Relaxed structures: Pm-3m KZnF3(110) on Fm-3m ThO2(110)

1 cell of KZnF3(110) on 1 of ThO2(110), with [001] along [1-10]; the film is strained by −2.0% and −2.0% in the plane and +2.0% along its normal. The learned potential PET-MAD placed the film on the substrate, for up to three pairs of terminations. DFT then relaxed up to 6 Å on each side of the interface, with the rest of the substrate held and the rest of the film rigid, and the same atoms of each slab alone.

The interface (21 F, 7 K, 20 O, 10 Th and 7 Zn atoms), relaxed in r2SCAN+rVV10:
65
Lattice="3.9524 0 0 0 5.5896 0 0 0 53.76" pbc="T T F"
O 0 1.472 6.952
O 0 4.104 6.955
Th 1.982 2.789 7.058
Th 0.002 5.585 8.729
O 1.979 1.411 8.854
O 1.977 4.168 8.855
O 3.951 1.395 10.829
Th 1.978 2.793 10.848
O 3.952 4.188 10.827
Th 0 0 12.798
O 1.976 1.397 12.798
O 1.976 4.192 12.798
O 0 1.397 14.774
Th 1.976 2.795 14.774
O 0 4.192 14.774
Th 0 0 16.75
O 1.976 1.397 16.75
O 1.976 4.192 16.75
O 0 1.397 18.726
Th 1.976 2.795 18.726
O 0 4.192 18.726
Th 0 0.001 20.673
O 1.976 1.394 20.701
O 1.976 4.192 20.7
O 0 1.404 22.677
Th 1.976 2.804 22.746
O 0 4.203 22.664
Th 0 0.001 24.511
O 1.976 4.279 24.563
O 1.976 1.379 24.697
F 0 4.771 26.828
K 1.976 3.083 27.03
F 1.976 0.633 28.053
Zn 0 0.446 28.292
F 0 2.206 29.113
F 0 4.888 29.809
Zn 0 3.202 30.889
F 1.976 3.123 30.991
K 1.976 0.411 31.109
F 0 1.781 32.403
F 0 4.576 32.403
Zn 0 0.384 33.858
F 1.976 0.384 33.858
K 1.976 3.179 33.858
F 0 1.781 35.313
F 0 4.576 35.313
K 1.976 0.384 36.768
Zn 0 3.179 36.768
F 1.976 3.179 36.768
F 0 1.781 38.223
F 0 4.576 38.223
Zn 0 0.384 39.678
F 1.976 0.384 39.678
K 1.976 3.179 39.678
F 0 1.781 41.133
F 0 4.576 41.133
K 1.977 0.418 42.559
Zn 0 3.179 42.592
F 1.977 3.161 42.587
F 3.952 4.711 43.882
F 3.951 1.893 44.172
Zn 0 0.354 45.451
K 1.974 3.341 45.541
F 1.976 0.691 45.55
F 3.95 4.518 46.664

The strained slab of Pm-3m KZnF3(110) alone (21 F, 7 K and 7 Zn atoms), relaxed in r2SCAN+rVV10:
35
Lattice="3.9524 0 0 0 5.5896 0 0 0 33.6" pbc="T T F"
F 0 5.258 6.92
F 1.977 1.417 8.025
K 1.976 4.071 8.006
Zn 0.001 1.093 8.129
F 0 2.648 9.382
F 0.001 5.458 9.702
K 1.977 1.155 11.015
Zn 0.001 3.919 10.975
F 1.977 3.894 10.983
F 0.001 2.521 12.436
F 0.001 5.316 12.436
Zn 0.001 1.123 13.891
F 1.977 1.123 13.891
K 1.977 3.918 13.891
F 0.001 2.521 15.346
F 0.001 5.316 15.346
K 1.977 1.123 16.801
Zn 0.001 3.918 16.801
F 1.977 3.918 16.801
F 0.001 2.521 18.256
F 0.001 5.316 18.256
Zn 0.001 1.123 19.711
F 1.977 1.123 19.711
K 1.977 3.918 19.711
F 0.001 2.521 21.166
F 0.001 5.316 21.166
K 1.978 1.158 22.592
Zn 0.001 3.918 22.625
F 1.978 3.901 22.62
F 0.001 5.45 23.915
F 3.952 2.632 24.205
Zn 0.001 1.094 25.484
F 1.978 1.431 25.584
K 1.975 4.081 25.574
F 3.951 5.258 26.698
